Relaxed surfaces of Sc2O3 (Ia-3)

Miller indices refer to the conventional cell with roughly a = 9.8 Å. A slab's termination, or an adsorbate's site, needn't be the most stable one. Unless it was free, the lattice is the bulk crystal's, which may come from another functional.

A (111) slab with OH added as an adsorbate (1 H, 97 O and 64 Sc atoms, net moment 1 μB), relaxed in r2SCAN with the first 80 atoms held:
162
Lattice="13.9098 0 0 6.9549 12.0462 0 0 0 25.43" pbc="T T F"
O 5.299 3.012 6.243
O 8.652 3.083 6.243
O 6.914 5.951 6.243
O 7.185 0.051 6.556
O 3.407 5.799 6.556
O 10.273 6.196 6.556
O 15.748 3.247 6.735
O 14.096 6.083 6.665
O 8.848 8.831 6.735
O 12.13 8.844 6.665
O 15.504 9.166 6.665
O 17.133 12.014 6.735
Sc 6.955 4.015 6.965
Sc 12.158 6.785 7.032
Sc 15.865 7.137 7.032
Sc 13.706 10.171 7.032
Sc 5.569 1.211 7.147
Sc 10.076 4.217 7.147
Sc 5.219 6.618 7.147
Sc 8.704 1.295 7.261
Sc 3.724 3.86 7.261
Sc 14.014 4.106 7.288
Sc 8.436 6.891 7.261
Sc 10.459 9.903 7.288
Sc 17.256 10.083 7.288
Sc 11.853 0.812 7.546
Sc 1.732 1.375 7.546
Sc 7.28 9.859 7.546
O 13.574 1.945 7.583
O 19.348 10.784 7.583
O 8.807 11.364 7.583
O 12.057 4.701 7.817
O 17.72 8.092 7.817
O 11.952 11.3 7.817
O 3.72 1.758 8.013
O 10.528 2.342 8.013
O 6.617 7.946 8.013
O 6.939 2.188 8.224
O 5.38 4.942 8.224
O 8.545 4.915 8.224
O 15.486 7.036 9.036
O 12.26 7.164 9.036
O 13.984 9.893 9.036
O 14.241 4.101 9.303
O 10.341 9.709 9.303
O 17.147 10.283 9.303
O 8.861 0.726 9.464
O 3.153 4.01 9.464
O 8.851 7.311 9.464
O 12.073 0.722 9.565
O 1.544 1.229 9.565
O 7.248 10.095 9.565
Sc 12.407 5.155 9.826
Sc 17.152 8.168 9.826
Sc 12.17 10.77 9.826
Sc 13.61 2.159 9.861
Sc 19.145 10.707 9.861
Sc 8.974 11.227 9.861
Sc 10.376 2.009 10.05
Sc 3.507 2.056 10.05
Sc 6.982 7.981 10.05
Sc 13.91 8.031 10.055
Sc 7.232 1.883 10.224
Sc 4.97 4.841 10.224
Sc 8.663 5.322 10.224
Sc 15.69 5.304 10.25
Sc 10.658 7.853 10.25
Sc 15.382 10.936 10.25
O 5.381 2.801 10.536
O 8.794 3.259 10.536
O 6.69 5.986 10.536
O 3.789 0.011 10.647
O 12.006 3.275 10.647
O 5.07 8.76 10.647
O 10.68 5.786 10.773
O 17.469 6.356 10.773
O 13.58 11.95 10.773
O 13.848 6.168 11.056
O 15.554 8.909 11.056
O 12.327 9.016 11.056
O 13.978 1.884 11.868
O 8.537 11.076 11.864
O 19.203 11.18 11.859
O 7.262 8.135 12.143
O 10.351 1.678 12.153
O 3.238 2.228 12.167
O 15.822 4.758 12.284
O 10.116 8.011 12.275
O 15.797 11.32 12.281
O 7.219 2.041 12.396
O 5.136 4.775 12.412
O 8.532 5.222 12.399
Sc 3.256 0.138 12.716
Sc 5.246 2.704 12.709
Sc 12.134 2.738 12.677
Sc 8.94 3.186 12.701
Sc 5.47 9.152 12.669
Sc 13.903 0.024 12.846
Sc 6.714 6.162 12.753
Sc 6.93 0.045 12.879
Sc 3.541 6.015 12.868
Sc 10.409 5.975 12.872
Sc 15.427 2.875 13.1
Sc 14.204 5.877 13.075
Sc 11.881 8.855 13.087
Sc 8.672 9.316 13.054
Sc 15.626 9.37 13.061
Sc 17.62 11.917 13.097
O 13.63 9.992 13.347
O 12.359 6.777 13.379
O 15.754 7.306 13.372
O 5.059 0.7 13.478
O 10.759 4.016 13.466
O 5.056 7.302 13.472
O 13.592 3.931 13.632
O 17.624 9.795 13.626
O 10.475 10.298 13.707
O 1.646 0.865 13.889
O 12.332 1.01 13.887
O 6.835 10.252 13.859
O 5.374 3.107 14.709
O 8.529 3.089 14.705
O 7.039 5.942 14.787
O 7.279 0.08 14.932
O 3.408 5.688 14.918
O 10.2 6.254 14.908
O 8.656 8.725 14.992
O 15.789 3.326 15.111
O 17.051 11.989 15.104
O 12.14 8.701 15.26
O 14.26 6.091 15.366
Sc 12.171 6.66 15.42
Sc 15.981 7.221 15.386
O 15.442 9.29 15.359
Sc 13.577 10.21 15.375
Sc 13.829 3.925 15.641
Sc 5.21 6.692 15.601
Sc 17.507 10.001 15.633
Sc 5.463 1.109 15.683
Sc 10.21 4.138 15.658
Sc 8.674 1.411 15.785
Sc 3.852 3.8 15.79
Sc 10.403 9.947 15.835
Sc 7.156 10.063 15.848
Sc 11.951 0.914 15.891
Sc 1.777 1.237 15.889
Sc 6.988 4.041 15.959
Sc 8.603 6.86 15.999
O 12.088 4.763 16.188
O 17.696 8.064 16.182
O 11.973 11.186 16.204
O 13.743 1.938 16.255
O 19.258 10.942 16.284
O 8.753 11.221 16.254
O 3.649 1.834 16.394
O 10.497 2.223 16.381
O 6.749 8.087 16.384
O 6.989 2.084 16.682
O 5.279 4.956 16.678
O 8.671 4.971 16.726
O 9.989 8.191 17.119
H 10.194 8.121 18.055

A (111) slab with OH added as an adsorbate (1 H, 97 O and 64 Sc atoms, net moment 0.9 μB), relaxed in r2SCAN with the first 80 atoms held:
162
Lattice="13.9098 0 0 6.9549 12.0462 0 0 0 25.43" pbc="T T F"
O 5.299 3.012 6.243
O 8.652 3.083 6.243
O 6.914 5.951 6.243
O 7.185 0.051 6.556
O 3.407 5.799 6.556
O 10.273 6.196 6.556
O 15.748 3.247 6.735
O 14.096 6.083 6.665
O 8.848 8.831 6.735
O 12.13 8.844 6.665
O 15.504 9.166 6.665
O 17.133 12.014 6.735
Sc 6.955 4.015 6.965
Sc 12.158 6.785 7.032
Sc 15.865 7.137 7.032
Sc 13.706 10.171 7.032
Sc 5.569 1.211 7.147
Sc 10.076 4.217 7.147
Sc 5.219 6.618 7.147
Sc 8.704 1.295 7.261
Sc 3.724 3.86 7.261
Sc 14.014 4.106 7.288
Sc 8.436 6.891 7.261
Sc 10.459 9.903 7.288
Sc 17.256 10.083 7.288
Sc 11.853 0.812 7.546
Sc 1.732 1.375 7.546
Sc 7.28 9.859 7.546
O 13.574 1.945 7.583
O 19.348 10.784 7.583
O 8.807 11.364 7.583
O 12.057 4.701 7.817
O 17.72 8.092 7.817
O 11.952 11.3 7.817
O 3.72 1.758 8.013
O 10.528 2.342 8.013
O 6.617 7.946 8.013
O 6.939 2.188 8.224
O 5.38 4.942 8.224
O 8.545 4.915 8.224
O 15.486 7.036 9.036
O 12.26 7.164 9.036
O 13.984 9.893 9.036
O 14.241 4.101 9.303
O 10.341 9.709 9.303
O 17.147 10.283 9.303
O 8.861 0.726 9.464
O 3.153 4.01 9.464
O 8.851 7.311 9.464
O 12.073 0.722 9.565
O 1.544 1.229 9.565
O 7.248 10.095 9.565
Sc 12.407 5.155 9.826
Sc 17.152 8.168 9.826
Sc 12.17 10.77 9.826
Sc 13.61 2.159 9.861
Sc 19.145 10.707 9.861
Sc 8.974 11.227 9.861
Sc 10.376 2.009 10.05
Sc 3.507 2.056 10.05
Sc 6.982 7.981 10.05
Sc 13.91 8.031 10.055
Sc 7.232 1.883 10.224
Sc 4.97 4.841 10.224
Sc 8.663 5.322 10.224
Sc 15.69 5.304 10.25
Sc 10.658 7.853 10.25
Sc 15.382 10.936 10.25
O 5.381 2.801 10.536
O 8.794 3.259 10.536
O 6.69 5.986 10.536
O 3.789 0.011 10.647
O 12.006 3.275 10.647
O 5.07 8.76 10.647
O 10.68 5.786 10.773
O 17.469 6.356 10.773
O 13.58 11.95 10.773
O 13.848 6.168 11.056
O 15.554 8.909 11.056
O 12.327 9.016 11.056
O 13.975 1.851 11.857
O 8.525 11.064 11.857
O 19.228 11.178 11.857
O 10.347 1.683 12.151
O 3.238 2.244 12.151
O 7.279 8.119 12.151
O 15.824 4.753 12.285
O 10.115 8.012 12.286
O 15.79 11.327 12.286
O 7.221 2.036 12.408
O 5.109 4.775 12.408
O 8.536 5.236 12.408
Sc 3.25 0.181 12.668
Sc 5.255 2.71 12.707
Sc 12.128 2.725 12.668
Sc 8.936 3.197 12.707
Sc 6.675 6.141 12.706
Sc 5.486 9.142 12.668
Sc -0.001 0 12.859
Sc 6.928 0.013 12.922
Sc 3.503 6.039 12.92
Sc 10.435 5.993 12.923
Sc 15.414 2.867 13.081
Sc 14.209 5.861 13.081
Sc 11.881 8.856 13.08
Sc 8.686 9.309 13.08
Sc 15.638 9.374 13.08
Sc 17.628 11.916 13.08
O 12.392 6.816 13.416
O 15.725 7.322 13.412
O 13.615 9.956 13.414
O 5.059 0.718 13.488
O 10.76 4.023 13.488
O 5.047 7.307 13.488
O 13.578 3.879 13.593
O 17.67 9.82 13.592
O 10.479 10.394 13.593
O 1.645 0.863 13.883
O 12.338 0.994 13.883
O 6.879 10.189 13.882
O 5.365 3.113 14.716
O 8.533 3.09 14.716
O 6.969 5.845 14.716
O 7.302 0.057 14.961
O 3.356 5.692 14.959
O 10.21 6.295 14.961
O 15.777 3.303 15.102
O 8.882 8.778 15.101
O 17.068 12.011 15.101
O 14.293 5.915 15.208
O 11.89 8.761 15.209
O 15.549 9.412 15.206
Sc 12.343 6.738 15.496
Sc 15.823 7.313 15.49
Sc 13.571 10.043 15.493
Sc 13.803 3.914 15.596
Sc 17.525 9.997 15.594
Sc 10.396 10.181 15.596
Sc 5.488 1.098 15.662
Sc 10.218 4.207 15.661
Sc 5.163 6.746 15.662
Sc 8.692 1.406 15.782
Sc 3.827 3.815 15.782
Sc 8.349 6.824 15.78
Sc 11.976 0.895 15.886
Sc 1.743 1.227 15.886
Sc 7.145 9.924 15.886
Sc 6.956 4.017 15.954
O 12.098 4.819 16.209
O 17.598 8.066 16.205
O 12.034 11.209 16.208
O 13.735 1.927 16.262
O 19.28 10.93 16.261
O 8.71 11.234 16.262
O 3.639 1.808 16.363
O 10.525 2.246 16.362
O 6.703 7.991 16.363
O 6.999 2.079 16.686
O 5.256 4.947 16.687
O 8.612 5.023 16.686
O 13.911 8.029 16.705
H 13.906 8.018 17.666

A (111) slab (96 O and 64 Sc atoms), relaxed in HSE06+D4 with the first 80 atoms held:
160
Lattice="13.9098 0 0 6.9549 12.0462 0 0 0 25.43" pbc="T T F"
O 5.299 3.012 6.243
O 8.652 3.083 6.243
O 6.914 5.951 6.243
O 7.185 0.051 6.556
O 3.407 5.799 6.556
O 10.273 6.196 6.556
O 15.748 3.247 6.735
O 14.096 6.083 6.665
O 8.848 8.831 6.735
O 12.13 8.844 6.665
O 15.504 9.166 6.665
O 17.133 12.014 6.735
Sc 6.955 4.015 6.965
Sc 12.158 6.785 7.032
Sc 15.865 7.137 7.032
Sc 13.706 10.171 7.032
Sc 5.569 1.211 7.147
Sc 10.076 4.217 7.147
Sc 5.219 6.618 7.147
Sc 8.704 1.295 7.261
Sc 3.724 3.86 7.261
Sc 14.014 4.106 7.288
Sc 8.436 6.891 7.261
Sc 10.459 9.903 7.288
Sc 17.256 10.083 7.288
Sc 11.853 0.812 7.546
Sc 1.732 1.375 7.546
Sc 7.28 9.859 7.546
O 13.574 1.945 7.583
O 19.348 10.784 7.583
O 8.807 11.364 7.583
O 12.057 4.701 7.817
O 17.72 8.092 7.817
O 11.952 11.3 7.817
O 3.72 1.758 8.013
O 10.528 2.342 8.013
O 6.617 7.946 8.013
O 6.939 2.188 8.224
O 5.38 4.942 8.224
O 8.545 4.915 8.224
O 15.486 7.036 9.036
O 12.26 7.164 9.036
O 13.984 9.893 9.036
O 14.241 4.101 9.303
O 10.341 9.709 9.303
O 17.147 10.283 9.303
O 8.861 0.726 9.464
O 3.153 4.01 9.464
O 8.851 7.311 9.464
O 12.073 0.722 9.565
O 1.544 1.229 9.565
O 7.248 10.095 9.565
Sc 12.407 5.155 9.826
Sc 17.152 8.168 9.826
Sc 12.17 10.77 9.826
Sc 13.61 2.159 9.861
Sc 19.145 10.707 9.861
Sc 8.974 11.227 9.861
Sc 10.376 2.009 10.05
Sc 3.507 2.056 10.05
Sc 6.982 7.981 10.05
Sc 13.91 8.031 10.055
Sc 7.232 1.883 10.224
Sc 4.97 4.841 10.224
Sc 8.663 5.322 10.224
Sc 15.69 5.304 10.25
Sc 10.658 7.853 10.25
Sc 15.382 10.936 10.25
O 5.381 2.801 10.536
O 8.794 3.259 10.536
O 6.69 5.986 10.536
O 3.789 0.011 10.647
O 12.006 3.275 10.647
O 5.07 8.76 10.647
O 10.68 5.786 10.773
O 17.469 6.356 10.773
O 13.58 11.95 10.773
O 13.848 6.168 11.056
O 15.554 8.909 11.056
O 12.327 9.016 11.056
O 13.966 1.863 11.853
O 8.54 11.066 11.853
O 19.223 11.163 11.853
O 10.35 1.675 12.137
O 3.23 2.246 12.137
O 7.284 8.126 12.137
O 15.813 4.758 12.263
O 10.124 8.019 12.263
O 15.792 11.315 12.263
O 7.223 2.042 12.37
O 5.112 4.77 12.37
O 8.53 5.234 12.37
Sc 3.255 0.18 12.657
Sc 5.251 2.707 12.672
Sc 12.126 2.728 12.657
Sc 8.94 3.194 12.672
Sc 6.674 6.145 12.672
Sc 5.484 9.138 12.657
Sc 0 0 12.839
Sc 6.927 0.048 12.85
Sc 3.533 6.023 12.85
Sc 10.405 5.975 12.85
Sc 14.21 5.873 13.045
Sc 11.891 8.849 13.045
Sc 15.628 9.37 13.045
Sc 15.409 2.878 13.059
Sc 8.697 9.309 13.059
Sc 17.623 11.906 13.059
O 12.365 6.8 13.331
O 15.748 7.308 13.331
O 13.616 9.984 13.331
O 5.063 0.724 13.426
O 10.752 4.023 13.426
O 5.05 7.3 13.426
O 13.579 3.929 13.58
O 17.627 9.796 13.58
O 10.523 10.368 13.58
O 1.645 0.875 13.843
O 12.33 0.987 13.843
O 6.89 10.184 13.843
O 5.37 3.112 14.655
O 8.53 3.095 14.655
O 6.965 5.84 14.655
O 7.293 0.08 14.874
O 3.378 5.69 14.874
O 10.194 6.276 14.874
O 15.757 3.332 15.062
O 8.917 8.78 15.062
O 17.055 11.98 15.062
O 14.245 6.089 15.298
Sc 12.178 6.653 15.334
Sc 15.969 7.22 15.334
O 12.061 8.712 15.298
O 15.424 9.292 15.298
Sc 13.583 10.22 15.334
Sc 5.475 1.141 15.607
Sc 13.803 3.921 15.583
Sc 10.184 4.171 15.607
Sc 5.206 6.734 15.607
Sc 17.522 9.993 15.583
Sc 10.404 10.178 15.583
Sc 8.69 1.414 15.712
Sc 3.835 3.814 15.712
Sc 8.34 6.819 15.712
Sc 11.952 0.892 15.831
Sc 1.751 1.25 15.831
Sc 7.162 9.905 15.831
Sc 6.955 4.015 15.894
O 12.073 4.782 16.123
O 17.642 8.065 16.123
O 12.014 11.246 16.123
O 13.722 1.947 16.19
O 19.273 10.91 16.19
O 8.735 11.236 16.19
O 3.635 1.834 16.287
O 10.504 2.231 16.287
O 6.726 7.982 16.287
O 7.004 2.08 16.61
O 5.255 4.941 16.61
O 8.606 5.025 16.61

A (111) slab with OH added as an adsorbate (1 H, 97 O and 64 Sc atoms, net moment 1 μB), relaxed in HSE06+D4 with the first 80 atoms held:
162
Lattice="13.9098 0 0 6.9549 12.0462 0 0 0 25.43" pbc="T T F"
O 5.299 3.012 6.243
O 8.652 3.083 6.243
O 6.914 5.951 6.243
O 7.185 0.051 6.556
O 3.407 5.799 6.556
O 10.273 6.196 6.556
O 15.748 3.247 6.735
O 14.096 6.083 6.665
O 8.848 8.831 6.735
O 12.13 8.844 6.665
O 15.504 9.166 6.665
O 17.133 12.014 6.735
Sc 6.955 4.015 6.965
Sc 12.158 6.785 7.032
Sc 15.865 7.137 7.032
Sc 13.706 10.171 7.032
Sc 5.569 1.211 7.147
Sc 10.076 4.217 7.147
Sc 5.219 6.618 7.147
Sc 8.704 1.295 7.261
Sc 3.724 3.86 7.261
Sc 14.014 4.106 7.288
Sc 8.436 6.891 7.261
Sc 10.459 9.903 7.288
Sc 17.256 10.083 7.288
Sc 11.853 0.812 7.546
Sc 1.732 1.375 7.546
Sc 7.28 9.859 7.546
O 13.574 1.945 7.583
O 19.348 10.784 7.583
O 8.807 11.364 7.583
O 12.057 4.701 7.817
O 17.72 8.092 7.817
O 11.952 11.3 7.817
O 3.72 1.758 8.013
O 10.528 2.342 8.013
O 6.617 7.946 8.013
O 6.939 2.188 8.224
O 5.38 4.942 8.224
O 8.545 4.915 8.224
O 15.486 7.036 9.036
O 12.26 7.164 9.036
O 13.984 9.893 9.036
O 14.241 4.101 9.303
O 10.341 9.709 9.303
O 17.147 10.283 9.303
O 8.861 0.726 9.464
O 3.153 4.01 9.464
O 8.851 7.311 9.464
O 12.073 0.722 9.565
O 1.544 1.229 9.565
O 7.248 10.095 9.565
Sc 12.407 5.155 9.826
Sc 17.152 8.168 9.826
Sc 12.17 10.77 9.826
Sc 13.61 2.159 9.861
Sc 19.145 10.707 9.861
Sc 8.974 11.227 9.861
Sc 10.376 2.009 10.05
Sc 3.507 2.056 10.05
Sc 6.982 7.981 10.05
Sc 13.91 8.031 10.055
Sc 7.232 1.883 10.224
Sc 4.97 4.841 10.224
Sc 8.663 5.322 10.224
Sc 15.69 5.304 10.25
Sc 10.658 7.853 10.25
Sc 15.382 10.936 10.25
O 5.381 2.801 10.536
O 8.794 3.259 10.536
O 6.69 5.986 10.536
O 3.789 0.011 10.647
O 12.006 3.275 10.647
O 5.07 8.76 10.647
O 10.68 5.786 10.773
O 17.469 6.356 10.773
O 13.58 11.95 10.773
O 13.848 6.168 11.056
O 15.554 8.909 11.056
O 12.327 9.016 11.056
O 13.972 1.883 11.847
O 8.541 11.078 11.846
O 19.204 11.175 11.837
O 10.35 1.678 12.133
O 3.239 2.23 12.146
O 7.261 8.136 12.124
O 15.821 4.76 12.263
O 10.118 8.009 12.258
O 15.796 11.318 12.261
O 7.223 2.038 12.371
O 5.132 4.774 12.388
O 8.532 5.227 12.376
Sc 5.47 9.149 12.646
Sc 3.259 0.137 12.693
Sc 5.25 2.701 12.675
Sc 12.131 2.738 12.655
Sc 8.94 3.19 12.668
Sc 6.713 6.163 12.721
Sc 6.928 0.043 12.849
Sc 13.904 0.023 12.807
Sc 3.54 6.017 12.836
Sc 10.414 5.974 12.841
Sc 8.674 9.311 13.026
Sc 15.625 9.371 13.038
Sc 15.424 2.876 13.055
Sc 14.205 5.876 13.05
Sc 11.883 8.854 13.06
Sc 17.621 11.914 13.053
O 12.36 6.775 13.343
O 15.754 7.307 13.338
O 13.63 9.994 13.314
O 5.063 0.704 13.438
O 10.754 4.015 13.426
O 5.056 7.298 13.433
O 13.593 3.929 13.585
O 17.624 9.797 13.579
O 10.475 10.296 13.661
O 1.641 0.873 13.839
O 12.328 1.001 13.835
O 6.839 10.258 13.809
O 5.38 3.105 14.658
O 8.53 3.097 14.654
O 7.032 5.959 14.747
O 7.279 0.076 14.889
O 3.404 5.689 14.875
O 10.21 6.254 14.861
O 8.632 8.728 14.953
O 15.784 3.328 15.059
O 17.05 11.984 15.053
O 12.143 8.699 15.21
O 14.263 6.091 15.315
Sc 15.98 7.225 15.335
O 15.439 9.289 15.31
Sc 13.573 10.21 15.326
Sc 12.176 6.657 15.367
Sc 5.192 6.68 15.538
Sc 5.466 1.108 15.62
Sc 13.827 3.921 15.583
Sc 10.212 4.137 15.597
Sc 17.51 10.001 15.575
Sc 8.673 1.413 15.713
Sc 3.853 3.796 15.718
Sc 11.949 0.912 15.823
Sc 1.778 1.245 15.822
Sc 10.402 9.948 15.767
Sc 7.166 10.081 15.779
Sc 6.99 4.042 15.889
Sc 8.616 6.853 15.925
O 12.091 4.763 16.117
O 17.695 8.065 16.109
O 11.972 11.185 16.132
O 13.741 1.936 16.182
O 19.259 10.943 16.211
O 8.754 11.229 16.179
O 3.649 1.834 16.309
O 10.499 2.221 16.295
O 6.745 8.102 16.353
O 6.997 2.087 16.607
O 5.274 4.947 16.603
O 8.671 4.974 16.651
O 9.993 8.19 17.051
H 10.207 8.113 17.98
